Relaxed structures: Fm-3m Rb2PtCl6(111) on R-3m Ba3As2O8(0001)

3 cells of Rb2PtCl6(111) on 4 of Ba3As2O8(0001), with [11-2] along [1-210]; the film is strained by −4.5% and −4.5% in the plane and +2.9% along its normal. The learned potential PET-MAD placed the film on the substrate, for up to three pairs of terminations. DFT then relaxed up to 6 Å on each side of the interface, with the rest of the substrate held and the rest of the film rigid, and the same atoms of each slab alone.

The interface (24 As, 36 Ba, 72 Cl, 96 O, 12 Pt and 24 Rb atoms), relaxed in r2SCAN+rVV10:
264
Lattice="11.5038 0 0 -5.7519 9.9625 0 0 0 56" pbc="T T F"
Ba -2.872 4.979 6.752
Ba 2.88 4.979 6.752
Ba -5.747 9.96 6.752
Ba 0.004 9.96 6.752
O 2.861 0.076 7.18
O 8.613 0.076 7.18
O 4.256 2.444 7.187
O 10.008 2.444 7.187
O 1.511 2.469 7.19
O 7.263 2.469 7.19
O -0.015 5.057 7.18
O 5.737 5.057 7.18
O -1.365 7.45 7.19
O 1.38 7.425 7.187
O 4.387 7.45 7.19
O 7.132 7.425 7.187
As 2.876 1.66 7.78
As 8.628 1.66 7.78
As 0 6.641 7.78
As 5.752 6.641 7.78
O 2.876 4.978 9.209
O 8.628 4.978 9.209
O 0 9.959 9.209
O 5.752 9.959 9.209
Ba 0.002 3.325 9.267
Ba 5.753 3.325 9.267
Ba -2.874 8.307 9.267
Ba 2.877 8.307 9.267
O 2.876 1.651 9.476
O 8.627 1.651 9.476
O 0 6.632 9.476
O 5.751 6.632 9.476
As 0 0 10.901
As 5.752 0 10.901
As -2.876 4.981 10.901
As 2.876 4.981 10.901
O 0 1.603 11.457
O 5.752 1.603 11.457
O -1.488 4.18 11.457
O 1.488 4.18 11.457
O 4.264 4.18 11.457
O 7.24 4.18 11.457
O -2.876 6.584 11.457
O 2.876 6.584 11.457
O -4.364 9.161 11.457
O -1.388 9.161 11.457
O 1.388 9.161 11.457
O 4.364 9.161 11.457
Ba 2.876 1.66 12.026
Ba 8.628 1.66 12.026
Ba 0 6.642 12.026
Ba 5.752 6.642 12.026
Ba 0 3.321 13.672
Ba 5.752 3.321 13.672
Ba -2.876 8.302 13.672
Ba 2.876 8.302 13.672
O 1.388 0.801 14.241
O 4.364 0.801 14.241
O 7.14 0.801 14.241
O 10.116 0.801 14.241
O 2.876 3.378 14.241
O 8.628 3.378 14.241
O -1.488 5.783 14.241
O 1.488 5.783 14.241
O 4.264 5.783 14.241
O 7.24 5.783 14.241
O 0 8.36 14.241
O 5.752 8.36 14.241
As 0 0 14.82
As 5.752 0 14.82
As -2.876 4.981 14.82
As 2.876 4.981 14.82
O 0 3.321 16.251
O 5.752 3.321 16.251
O -2.876 8.302 16.251
O 2.876 8.302 16.251
Ba 2.876 1.66 16.383
Ba 8.628 1.66 16.383
Ba 0 6.642 16.383
Ba 5.752 6.642 16.383
O 0 0 16.515
O 5.752 0 16.515
O -2.876 4.981 16.515
O 2.876 4.981 16.515
As 0 3.321 17.946
As 5.752 3.321 17.946
As -2.876 8.302 17.946
As 2.876 8.302 17.946
O -1.388 2.519 18.525
O 1.388 2.519 18.525
O 4.364 2.519 18.525
O 7.14 2.519 18.525
O 0 4.924 18.525
O 5.752 4.924 18.525
O -4.264 7.501 18.525
O -1.488 7.501 18.525
O 1.488 7.501 18.525
O 4.264 7.501 18.525
O -2.876 9.905 18.525
O 2.876 9.905 18.525
Ba 0 0 19.094
Ba 5.752 0 19.094
Ba -2.876 4.981 19.094
Ba 2.876 4.981 19.094
Ba 2.876 1.66 20.74
Ba 8.628 1.66 20.74
Ba 0 6.642 20.74
Ba 5.752 6.642 20.74
O 0.04 1.72 21.302
O 5.767 1.723 21.314
O -1.34 4.124 21.292
O 1.43 4.117 21.294
O 4.361 4.107 21.315
O 7.128 4.133 21.314
O -2.902 6.666 21.294
O 2.851 6.74 21.291
O -4.282 9.068 21.303
O -1.51 9.062 21.291
O 1.472 9.143 21.294
O 4.242 9.137 21.302
As 0.042 3.323 21.85
As 5.752 3.321 21.879
As -2.895 8.265 21.85
As 2.854 8.337 21.85
O 3.081 1.404 23.332
O 8.75 1.963 23.332
O 0.003 6.644 23.309
O 5.43 6.594 23.333
Ba 0 0.001 23.496
O 0.084 3.325 23.537
Ba -2.815 4.896 23.489
Ba 2.919 5.079 23.489
O -2.913 8.228 23.537
O 2.832 8.371 23.538
Ba -0.105 9.951 23.489
O 5.754 3.321 23.568
As 2.946 1.57 25.012
As 8.673 1.766 25.013
As 0 6.642 25.004
As 5.639 6.627 25.013
O 7.272 0.917 25.45
O 2.912 3.207 25.45
O 7.074 5.838 25.451
O 1.532 0.831 25.571
O 10.02 0.911 25.573
O -1.342 5.793 25.59
O 1.406 5.904 25.593
O -0.065 8.229 25.594
O 5.706 8.221 25.573
O 4.265 0.848 25.797
O 8.638 3.269 25.796
O 4.354 5.846 25.797
Ba 0.251 3.328 25.997
Ba -2.994 8.082 25.998
Ba 2.746 8.514 25.998
Ba 5.754 3.32 26.051
Rb 3.949 0.124 28.724
Rb 9.437 3.332 28.73
Rb 3.915 6.488 28.723
Cl 6.746 1.632 28.941
Cl 0.965 1.695 28.885
Cl 3.825 3.309 28.94
Cl 0.961 4.931 28.89
Cl 6.733 5.003 28.942
Cl -1.934 6.67 28.888
Cl -4.74 8.286 28.892
Cl 1.018 8.305 28.895
Cl 3.821 9.928 28.887
Pt 1.907 3.312 30.264
Pt -3.807 6.66 30.266
Pt 1.95 9.934 30.267
Cl 8.635 1.603 31.637
Cl 2.854 1.688 31.635
Cl 0.028 3.313 31.615
Cl 2.853 4.936 31.637
Cl -2.871 5.028 31.637
Cl 5.819 6.652 31.639
Cl -2.864 8.286 31.616
Cl 2.889 8.307 31.618
Cl 0.07 9.941 31.64
Rb 5.769 3.314 31.795
Rb 0.018 6.635 31.763
Rb -5.734 9.956 31.761
Rb 1.935 3.315 34.59
Rb -3.817 6.636 34.59
Rb 1.935 9.957 34.59
Cl -0.92 1.615 34.697
Cl 4.837 1.689 34.698
Cl 7.643 3.319 34.699
Cl 4.832 4.935 34.697
Cl -0.915 5.009 34.698
Cl 1.891 6.64 34.699
Cl -0.92 8.256 34.697
Cl 4.837 8.33 34.698
Cl -3.861 9.961 34.699
Pt 5.769 3.314 36.075
Pt 0.017 6.635 36.075
Pt -5.735 9.956 36.075
Cl 6.712 1.694 37.45
Cl 3.891 3.307 37.448
Cl 0.96 5.015 37.45
Cl -1.861 6.627 37.448
Cl -4.792 8.336 37.45
Cl 3.891 9.948 37.448
Cl 0.952 1.62 37.451
Cl 6.703 4.941 37.451
Cl 0.952 8.261 37.451
Rb -1.901 3.314 37.56
Rb 3.851 6.635 37.56
Rb -1.901 9.956 37.56
Rb 5.769 3.315 40.435
Rb 0.017 6.636 40.435
Rb -5.734 9.957 40.435
Cl 2.915 1.615 40.543
Cl 8.671 1.689 40.544
Cl -0.026 3.319 40.545
Cl -2.837 4.935 40.543
Cl 2.92 5.009 40.544
Cl 5.726 6.64 40.545
Cl -2.832 8.33 40.544
Cl 2.915 8.256 40.543
Cl -0.026 9.961 40.545
Pt -1.9 3.314 41.921
Pt 3.852 6.635 41.921
Pt -1.9 9.956 41.921
Cl 4.786 1.62 43.297
Cl -0.957 1.694 43.296
Cl 7.726 3.307 43.294
Cl -0.966 4.941 43.297
Cl 4.794 5.015 43.296
Cl 1.974 6.627 43.294
Cl -0.957 8.336 43.296
Cl 4.786 8.261 43.297
Cl -3.778 9.948 43.294
Rb 1.934 3.314 43.406
Rb -3.818 6.635 43.406
Rb 1.934 9.956 43.406
Rb -1.898 3.315 46.263
Rb 3.854 6.636 46.263
Rb -1.898 9.957 46.263
Cl 6.757 1.614 46.409
Cl 1.003 1.693 46.41
Cl 3.806 3.313 46.41
Cl 1.005 4.935 46.409
Cl 6.755 5.014 46.41
Cl -1.946 6.634 46.41
Cl -4.747 8.256 46.409
Cl 1.003 8.335 46.41
Cl 3.806 9.955 46.41
Pt 1.937 3.316 47.799
Pt -3.815 6.637 47.799
Pt 1.937 9.958 47.799
Rb 5.769 3.316 49.131
Rb 0.017 6.637 49.131
Rb -5.735 9.958 49.131
Cl 8.627 1.628 49.167
Cl 2.877 1.686 49.169
Cl 0.051 3.314 49.165
Cl 2.875 4.949 49.167
Cl -2.875 5.007 49.169
Cl 5.803 6.635 49.165
Cl -2.877 8.27 49.167
Cl 2.877 8.328 49.169
Cl 0.051 9.956 49.165

The strained slab of Fm-3m Rb2PtCl6(111) alone (72 Cl, 12 Pt and 24 Rb atoms), relaxed in r2SCAN+rVV10:
108
Lattice="11.5038 0 0 -5.7519 9.9625 0 0 0 33.6" pbc="T T F"
Cl 6.747 1.622 6.662
Cl 0.994 1.683 6.665
Rb -1.899 3.313 6.682
Cl 3.818 3.312 6.665
Cl 0.995 4.943 6.665
Cl 6.746 5.003 6.663
Cl -1.934 6.634 6.663
Rb 3.853 6.633 6.683
Cl -4.758 8.264 6.663
Cl 0.995 8.324 6.662
Rb -1.9 9.955 6.683
Cl 3.818 9.954 6.663
Pt 1.936 3.313 8.023
Pt -3.816 6.634 8.022
Pt 1.936 9.954 8.021
Cl 8.623 1.612 9.406
Cl 2.871 1.692 9.408
Cl 0.065 3.312 9.408
Cl 2.871 4.933 9.409
Cl -2.88 5.013 9.407
Cl 5.817 6.633 9.407
Cl -2.881 8.254 9.407
Cl 2.871 8.334 9.406
Cl 0.065 9.954 9.406
Rb 5.77 3.313 9.544
Rb 0.018 6.634 9.545
Rb -5.734 9.955 9.547
Rb 1.934 3.313 12.391
Rb -3.818 6.634 12.391
Rb 1.934 9.955 12.391
Cl -0.92 1.613 12.499
Cl 4.836 1.687 12.499
Cl 7.642 3.317 12.5
Cl 4.832 4.934 12.499
Cl -0.916 5.008 12.499
Cl 1.89 6.638 12.5
Cl -0.92 8.255 12.499
Cl 4.836 8.329 12.499
Cl -3.861 9.959 12.5
Pt 5.768 3.313 13.876
Pt 0.016 6.634 13.876
Pt -5.735 9.954 13.876
Cl 3.89 3.305 15.249
Cl -1.861 6.626 15.249
Cl 3.89 9.947 15.249
Cl 0.951 1.618 15.253
Cl 6.711 1.693 15.251
Cl 6.703 4.939 15.253
Cl 0.959 5.014 15.251
Cl -4.793 8.334 15.251
Cl 0.951 8.26 15.253
Rb -1.901 3.312 15.362
Rb 3.85 6.633 15.362
Rb -1.901 9.954 15.362
Rb 5.768 3.313 18.237
Rb 0.017 6.634 18.237
Rb -5.735 9.955 18.237
Cl 2.914 1.613 18.345
Cl 8.671 1.687 18.345
Cl -0.027 3.317 18.346
Cl -2.838 4.934 18.345
Cl 2.919 5.008 18.345
Cl 5.725 6.638 18.346
Cl -2.833 8.329 18.345
Cl 2.914 8.255 18.345
Cl -0.027 9.959 18.346
Pt -1.901 3.313 19.722
Pt 3.851 6.634 19.722
Pt -1.901 9.954 19.722
Cl 4.785 1.618 21.099
Cl -0.958 1.693 21.097
Cl 7.725 3.305 21.096
Cl -0.967 4.939 21.099
Cl 4.794 5.014 21.097
Cl 1.973 6.626 21.096
Cl -0.958 8.334 21.097
Cl 4.785 8.26 21.099
Cl -3.779 9.947 21.096
Rb 1.933 3.312 21.208
Rb -3.819 6.633 21.208
Rb 1.933 9.954 21.208
Rb -1.899 3.313 24.064
Rb 3.853 6.634 24.064
Rb -1.899 9.955 24.064
Cl 6.756 1.613 24.21
Cl 1.002 1.692 24.211
Cl 3.805 3.312 24.211
Cl 1.004 4.934 24.21
Cl 6.754 5.013 24.211
Cl -1.947 6.633 24.211
Cl -4.748 8.255 24.21
Cl 1.002 8.334 24.211
Cl 3.805 9.954 24.211
Pt 1.936 3.314 25.601
Pt -3.816 6.635 25.601
Pt 1.936 9.956 25.601
Rb 5.768 3.315 26.933
Rb 0.016 6.635 26.933
Rb -5.736 9.956 26.933
Cl 8.626 1.627 26.968
Cl 2.876 1.684 26.97
Cl 0.05 3.313 26.966
Cl 2.874 4.948 26.968
Cl -2.876 5.005 26.97
Cl 5.802 6.634 26.966
Cl -2.878 8.268 26.968
Cl 2.876 8.326 26.97
Cl 0.05 9.954 26.966
